Relaxed surfaces of SrCoAl4 (Pmma)

Miller indices refer to the conventional cell with roughly a = 7.8 Å, b = 4.1 Å, c = 7.3 Å. A slab's termination, or an adsorbate's site, needn't be the most stable one. Unless it was free, the lattice is the bulk crystal's, which may come from another functional.

A (001) slab with Sr2 beyond the crystal's formula (Al16Co4Sr6), relaxed in r2SCAN:
26
Lattice="3.9718 0 0 0 7.7816 0 0 0 31.484" pbc="T T F"
Sr 0 5.836 7.808
Sr 0 1.945 9.095
Al 1.986 4.453 10.108
Al 1.986 7.22 10.108
Co 0 5.836 10.877
Al 1.986 1.945 11.694
Al 0 0.008 12.073
Al 0 3.883 12.073
Al 1.986 5.836 12.433
Co 0 1.945 13.3
Al 1.986 0.584 14.019
Al 1.986 3.307 14.019
Sr 0 5.836 15.003
Sr 0 1.945 16.481
Al 1.986 4.475 17.465
Al 1.986 7.197 17.465
Co 0 5.836 18.184
Al 1.986 1.945 19.051
Al 0 3.899 19.411
Al 0 7.774 19.411
Al 1.986 5.836 19.79
Co 0 1.945 20.607
Al 1.986 0.562 21.376
Al 1.986 3.329 21.376
Sr 0 5.836 22.389
Sr 0 1.945 23.676

A (001) slab with Al2Sr2 beyond the crystal's formula (Al34Co8Sr10), relaxed in r2SCAN:
52
Lattice="7.7816 0 0 0 7.9437 0 0 0 31.484" pbc="T T F"
Sr 5.836 3.972 7.838
Al 5.836 0 8.563
Sr 1.945 0 8.981
Sr 1.945 3.972 9.236
Al 4.464 1.951 10.112
Al 7.208 1.951 10.112
Al 4.464 5.993 10.112
Al 7.208 5.993 10.112
Co 5.836 3.972 10.819
Co 5.836 0 10.959
Al 1.945 1.944 11.697
Al 1.945 6 11.697
Al 0.023 0 12.098
Al 3.867 0 12.098
Al 3.915 3.972 12.081
Al 7.757 3.972 12.081
Al 5.836 1.992 12.445
Al 5.836 5.952 12.445
Co 1.945 3.972 13.227
Co 1.945 0 13.347
Al 0.584 2 14.023
Al 3.307 2 14.023
Al 0.584 5.943 14.023
Al 3.307 5.943 14.023
Sr 5.836 0 14.988
Sr 5.836 3.972 15.024
Sr 1.945 0 16.496
Sr 1.945 3.972 16.46
Al 4.475 2 17.461
Al 7.197 2 17.461
Al 4.475 5.943 17.461
Al 7.197 5.943 17.461
Co 5.836 0 18.137
Co 5.836 3.972 18.257
Al 1.945 1.992 19.039
Al 1.945 5.952 19.039
Al 3.914 0 19.386
Al 7.758 0 19.386
Al 0.024 3.972 19.403
Al 3.867 3.972 19.403
Al 5.836 1.944 19.787
Al 5.836 6 19.787
Co 1.945 0 20.525
Co 1.945 3.972 20.665
Al 0.573 1.951 21.372
Al 3.318 1.951 21.372
Al 0.573 5.993 21.372
Al 3.318 5.993 21.372
Sr 5.836 3.972 22.248
Sr 5.836 0 22.503
Al 1.945 0 22.921
Sr 1.945 3.972 23.646

A (001) slab with Sr2 beyond the crystal's formula (Al32Co8Sr10), relaxed in r2SCAN:
50
Lattice="3.9718 0 0 0 15.5632 0 0 0 31.484" pbc="T T F"
Sr 0 13.601 7.786
Sr 0 1.955 9.143
Sr 0 9.708 9.163
Al 1.986 12.224 10.1
Al 1.986 14.992 10.092
Al 1.986 4.503 10.184
Al 1.986 7.171 10.201
Co 0 5.842 10.848
Co 0 13.607 10.852
Al 1.986 1.936 11.699
Al 1.986 9.734 11.725
Al 0 3.905 12.087
Al 0 7.763 12.112
Al 0 11.674 12.081
Al 0 15.552 12.061
Al 1.986 13.614 12.428
Al 1.986 5.829 12.492
Co 0 1.942 13.253
Co 0 9.725 13.29
Al 1.986 0.57 14.012
Al 1.986 3.312 14.013
Al 1.986 8.361 14.042
Al 1.986 11.101 14.04
Sr 0 13.624 15.004
Sr 0 5.824 15.078
Sr 0 1.957 16.406
Sr 0 9.721 16.48
Al 1.986 12.243 17.444
Al 1.986 14.984 17.442
Al 1.986 4.47 17.471
Al 1.986 7.212 17.472
Co 0 5.84 18.231
Co 0 13.62 18.194
Al 1.986 1.953 18.992
Al 1.986 9.731 19.056
Al 0 0.018 19.372
Al 0 3.877 19.397
Al 0 7.793 19.423
Al 0 11.671 19.403
Al 1.986 5.846 19.785
Al 1.986 13.611 19.759
Co 0 1.94 20.636
Co 0 9.737 20.632
Al 1.986 0.61 21.283
Al 1.986 3.279 21.3
Al 1.986 8.353 21.392
Al 1.986 11.121 21.384
Sr 0 5.827 22.341
Sr 0 13.637 22.321
Sr 0 9.744 23.698
